Relaxed surfaces of Sc2Si2O7 (P-1)

Miller indices refer to the conventional cell with roughly a = 6.5 Å, b = 6.3 Å, c = 6.5 Å, alpha = 79.1°, beta = 99.0°, gamma = 116.8°. A slab's termination, or an adsorbate's site, needn't be the most stable one. Unless it was free, the lattice is the bulk crystal's, which may come from another functional.

A (100) slab with H2O added as an adsorbate (2 H, 29 O, 8 Sc and 8 Si atoms), relaxed in r2SCAN with the first 13 atoms held:
47
Lattice="6.2334 0 0 1.09 6.3833 0 0 0 25.7226" pbc="T T F"
O 1.549 4.2 6.096
O 1.819 0.22 6.819
O 4.818 4.601 6.75
O 3.718 2.097 7.074
Sc 1.695 2.444 7.067
Si 1.993 5.288 7.2
Sc 3.909 0.033 7.334
Si 4.439 3.415 7.754
O 6.059 2.629 7.892
O 6.964 5.952 8.055
O 2.756 4.2 8.241
O 1.64 1.825 9.224
O 3.624 0.016 9.365
O 4.64 3.45 9.424
Si 6.24 2.693 9.576
Sc 6.642 5.958 10.121
Si 2.453 0.795 10.196
O 0.814 3.968 10.216
O 5.749 1.531 10.602
Sc 2.918 3.798 10.611
O 2.591 6.002 10.847
O 3.116 1.771 11.287
O 4.608 3.912 11.939
O 6.201 6.057 12.385
Sc 4.822 1.879 12.589
O 1.972 4.139 12.611
O 0.684 1.699 13.001
Si 5.248 4.885 13.054
Sc 2.191 6.083 13.117
Si 1.496 2.973 13.632
O 3.094 2.217 13.785
O 4.083 5.633 13.909
O 6.085 3.839 14.002
O 4.971 1.478 14.998
O 1.806 6.09 15.138
O 1.673 3.04 15.32
Si 3.295 2.249 15.449
Si 5.696 0.348 16.002
Sc 3.718 5.618 16.028
Sc 6.024 3.226 16.109
O 4.023 3.551 16.146
O 5.884 5.42 16.424
O 2.914 1.086 16.465
O 6.201 1.398 17.141
H 1.057 0.267 17.892
O 2.629 5.776 17.967
H 2.047 5.168 18.429

A (100) slab (28 O, 8 Sc and 8 Si atoms), relaxed in r2SCAN with the first 13 atoms held:
44
Lattice="6.2334 0 0 1.09 6.3833 0 0 0 25.7226" pbc="T T F"
O 1.549 4.2 6.096
O 1.819 0.22 6.819
O 4.818 4.601 6.75
O 3.718 2.097 7.074
Sc 1.695 2.444 7.067
Si 1.993 5.288 7.2
Sc 3.909 0.033 7.334
Si 4.439 3.415 7.754
O 6.059 2.629 7.892
O 6.964 5.952 8.055
O 2.756 4.2 8.241
O 1.64 1.825 9.224
O 3.624 0.016 9.365
O 4.623 3.404 9.407
Si 6.238 2.691 9.57
Sc 6.636 5.959 10.136
Si 2.45 0.791 10.217
O 0.795 3.978 10.198
O 5.773 1.553 10.642
Sc 2.895 3.798 10.551
O 2.554 6.003 10.835
O 3.119 1.774 11.312
O 4.603 4.011 11.756
O 6.264 5.992 12.44
Sc 4.904 2.064 12.544
O 2.063 3.977 12.601
Si 5.116 4.926 12.991
O 0.742 1.691 13.138
Sc 2.063 5.984 13.156
Si 1.889 2.75 13.632
O 3.979 5.855 13.618
O 3.295 1.994 14.038
O 5.466 3.672 13.975
O 1.508 3.524 15.067
O 1.085 0.006 15.228
Sc 3.029 0.555 15.582
O 5.822 5.797 15.614
Sc 5.665 3.606 15.977
Si 7.18 6.371 16.285
O 3.859 4.391 16.409
Si 2.42 3.68 16.482
O 5.749 1.535 16.655
O 2.583 2.122 16.872
O 1.323 4.844 17.133

A (100) slab with NH3 added as an adsorbate (3 H, 1 N, 28 O, 8 Sc and 8 Si atoms), relaxed in r2SCAN with the first 13 atoms held:
48
Lattice="6.2334 0 0 1.09 6.3833 0 0 0 25.7226" pbc="T T F"
O 1.549 4.2 6.096
O 1.819 0.22 6.819
O 4.818 4.601 6.75
O 3.718 2.097 7.074
Sc 1.695 2.444 7.067
Si 1.993 5.288 7.2
Sc 3.909 0.033 7.334
Si 4.439 3.415 7.754
O 6.059 2.629 7.892
O 6.964 5.952 8.055
O 2.756 4.2 8.241
O 1.64 1.825 9.224
O 3.624 0.016 9.365
O 4.636 3.447 9.424
Si 6.237 2.693 9.578
Sc 6.645 5.964 10.111
Si 2.453 0.793 10.197
O 0.812 3.968 10.218
O 5.749 1.53 10.602
Sc 2.911 3.789 10.617
O 2.592 5.999 10.85
O 3.109 1.765 11.296
O 4.615 3.893 11.935
O 6.218 6.053 12.368
Sc 4.802 1.876 12.617
O 1.971 4.136 12.623
O 0.668 1.705 13.015
Si 5.275 4.871 13.027
Sc 2.155 6.091 13.094
Si 1.47 2.983 13.659
O 3.082 2.23 13.808
O 4.092 5.655 13.84
O 6.091 3.861 14.014
O 4.95 1.477 14.992
O 1.832 6.098 15.158
O 1.661 3.033 15.341
Si 3.299 2.25 15.477
Sc 3.807 5.633 15.857
Si 5.709 0.375 16.008
O 4.001 3.569 16.199
Sc 6.073 3.251 16.253
O 5.857 5.462 16.367
O 2.884 1.075 16.492
O 6.135 1.388 17.176
H 1.912 3.129 18.027
N 1.017 3.575 18.219
H 1.16 4.498 18.608
H 0.55 2.979 18.893

A (100) slab with NH3 added as an adsorbate (3 H, 1 N, 28 O, 8 Sc and 8 Si atoms), relaxed in r2SCAN with the first 13 atoms held:
48
Lattice="6.2334 0 0 1.09 6.3833 0 0 0 25.7226" pbc="T T F"
O 1.549 4.2 6.096
O 1.819 0.22 6.819
O 4.818 4.601 6.75
O 3.718 2.097 7.074
Sc 1.695 2.444 7.067
Si 1.993 5.288 7.2
Sc 3.909 0.033 7.334
Si 4.439 3.415 7.754
O 6.059 2.629 7.892
O 6.964 5.952 8.055
O 2.756 4.2 8.241
O 1.64 1.825 9.224
O 3.624 0.016 9.365
O 4.641 3.452 9.425
Si 6.24 2.691 9.576
Sc 6.642 5.956 10.119
Si 2.453 0.794 10.195
O 0.814 3.964 10.22
O 5.749 1.527 10.598
Sc 2.916 3.798 10.613
O 2.595 6.002 10.853
O 3.114 1.772 11.287
O 4.612 3.9 11.941
O 6.202 6.054 12.379
Sc 4.815 1.868 12.589
O 1.976 4.142 12.617
O 0.677 1.703 13.001
Si 5.25 4.882 13.048
Sc 2.185 6.089 13.124
Si 1.493 2.975 13.634
O 3.086 2.206 13.783
O 4.082 5.635 13.895
O 6.095 3.854 14.007
O 4.97 1.467 14.98
O 1.82 6.107 15.168
O 1.676 3.036 15.323
Si 3.299 2.245 15.445
Si 5.699 0.371 16.019
Sc 3.732 5.624 16.008
Sc 6.028 3.237 16.111
O 4.028 3.557 16.12
O 2.931 1.091 16.482
O 5.899 5.435 16.454
O 6.161 1.448 17.145
H 1.121 0.133 18.097
N 2.798 5.674 18.141
H 2.265 4.92 18.555
H 3.57 5.885 18.764

A (100) slab (28 O, 8 Sc and 8 Si atoms), relaxed in r2SCAN with the first 13 atoms held:
44
Lattice="6.2334 0 0 1.09 6.3833 0 0 0 25.7226" pbc="T T F"
O 1.549 4.2 6.096
O 1.819 0.22 6.819
O 4.818 4.601 6.75
O 3.718 2.097 7.074
Sc 1.695 2.444 7.067
Si 1.993 5.288 7.2
Sc 3.909 0.033 7.334
Si 4.439 3.415 7.754
O 6.059 2.629 7.892
O 6.964 5.952 8.055
O 2.756 4.2 8.241
O 1.64 1.825 9.224
O 3.624 0.016 9.365
O 4.637 3.448 9.424
Si 6.236 2.691 9.578
Sc 6.644 5.961 10.113
Si 2.453 0.793 10.197
O 0.81 3.965 10.219
O 5.749 1.527 10.601
Sc 2.909 3.789 10.611
O 2.593 5.998 10.85
O 3.11 1.765 11.294
O 4.608 3.895 11.93
O 6.215 6.049 12.371
Sc 4.807 1.872 12.612
O 1.971 4.136 12.621
O 0.674 1.699 13.004
Si 5.267 4.87 13.026
Sc 2.165 6.087 13.108
Si 1.48 2.974 13.645
O 3.079 2.215 13.8
O 4.095 5.646 13.857
O 6.083 3.842 14
O 4.962 1.464 14.981
O 1.842 6.094 15.166
O 1.658 3.034 15.333
Si 3.275 2.249 15.47
Sc 3.808 5.631 15.889
Si 5.722 0.373 16.021
O 4.001 3.567 16.148
Sc 6.022 3.214 16.157
O 5.896 5.44 16.4
O 2.902 1.063 16.474
O 6.165 1.459 17.128
